Relaxed surfaces of ScAl (Pm-3m)

Miller indices refer to the conventional cell with roughly a = 3.3 Å. A slab's termination, or an adsorbate's site, needn't be the most stable one. Unless it was free, the lattice is the bulk crystal's, which may come from another functional.

A (110) slab (14 Al and 14 Sc atoms), relaxed in PBEsol:
28
Lattice="5.7936 0 0 1.9312 5.4623 0 0 0 29.0914" pbc="T T F"
Sc 3.4 2.409 7.186
Sc 7.648 5.413 7.403
Al 6.29 2.744 7.48
Al 4.679 5.023 7.48
Al 4.823 1.627 9.644
Al 3.137 4.012 9.644
Sc 1.919 1.362 9.774
Sc 6.022 4.263 9.934
Sc 0.092 0.07 12.108
Al 2.97 0.181 12.203
Al 1.156 2.747 12.203
Sc 4.032 2.856 12.154
Al 4.947 1.468 14.534
Al 3.028 4.181 14.534
Sc 5.922 4.193 14.467
Sc 2.047 1.453 14.599
Sc 0.147 0.109 16.906
Al 6.803 2.898 16.865
Al 4.995 5.455 16.865
Sc 3.925 2.781 16.967
Sc 2.122 1.506 19.132
Sc 5.741 4.065 19.296
Al 5.031 1.249 19.421
Al 2.85 4.334 19.421
Al 6.569 2.26 21.587
Al 4.315 5.447 21.587
Sc 3.744 2.652 21.66
Sc 7.218 5.109 21.883

A (100) slab (5 Al and 5 Sc atoms), relaxed in PBEsol with the first 4 atoms held:
10
Lattice="3.3449 0 0 0 3.3449 0 0 0 29.9522" pbc="T T F"
Al 1.672 1.672 12.467
Sc 0 0 14.14
Al 1.672 1.672 15.812
Sc 0 0 17.485
Sc 0 0 7.463
Al 1.672 1.672 9.087
Sc 0 0 10.807
Al 1.672 1.672 19.179
Sc 0 0 20.871
Al 1.672 1.672 22.407

A (211) slab (11 Al and 11 Sc atoms), relaxed in PBEsol:
22
Lattice="4.7305 0 0 0 5.7936 0 0 0 28.5556" pbc="T T F"
Sc 0 0.071 7.52
Al 0 2.974 7.7
Al 2.365 1.264 8.617
Sc 2.365 4.168 8.729
Al 0 4.706 10.186
Sc 0 1.798 10.263
Sc 2.365 0.049 11.524
Al 2.365 2.963 11.456
Sc 0 3.858 12.902
Al 0 0.943 12.965
Sc 2.365 1.931 14.278
Al 2.365 4.828 14.278
Al 0 2.919 15.591
Sc 0 0.004 15.653
Sc 2.365 3.813 17.031
Al 2.365 0.899 17.1
Sc 0 2.064 18.292
Al 0 4.95 18.369
Sc 2.365 5.488 19.826
Al 2.365 2.598 19.939
Al 0 0.888 20.856
Sc 0 3.792 21.036

A (210) slab (20 Al and 20 Sc atoms), relaxed in PBEsol with the first 18 atoms held:
40
Lattice="3.3449 0 0 0 14.959 0 0 0 29.859" pbc="T T F"
Al 1.672 5.236 11.938
Al 1.672 12.715 11.938
Sc 0 0 12.686
Sc 0 7.48 12.686
Al 1.672 2.244 13.434
Al 1.672 9.723 13.434
Sc 0 4.488 14.182
Sc 0 11.967 14.182
Al 1.672 6.732 14.93
Al 1.672 14.211 14.93
Sc 0 1.496 15.677
Sc 0 8.975 15.677
Al 1.672 3.74 16.425
Al 1.672 11.219 16.425
Sc 0 5.984 17.173
Sc 0 13.463 17.173
Al 1.672 0.748 17.921
Al 1.672 8.227 17.921
Al 1.672 14.179 7.629
Sc 0 1.483 8.018
Sc 0 9.058 8.291
Al 1.672 11.31 8.637
Al 1.672 3.6 8.966
Sc 0 5.868 9.588
Sc 0 13.365 9.747
Al 1.672 0.726 10.302
Al 1.672 8.128 10.405
Sc 0 10.463 11.124
Sc 0 2.952 11.242
Sc 0 3.032 18.617
Sc 0 10.479 18.735
Al 1.672 12.815 19.454
Al 1.672 5.257 19.557
Sc 0 7.578 20.112
Sc 0 0.116 20.271
Al 1.672 2.383 20.893
Al 1.672 9.633 21.222
Sc 0 11.885 21.568
Sc 0 4.501 21.841
Al 1.672 6.764 22.23
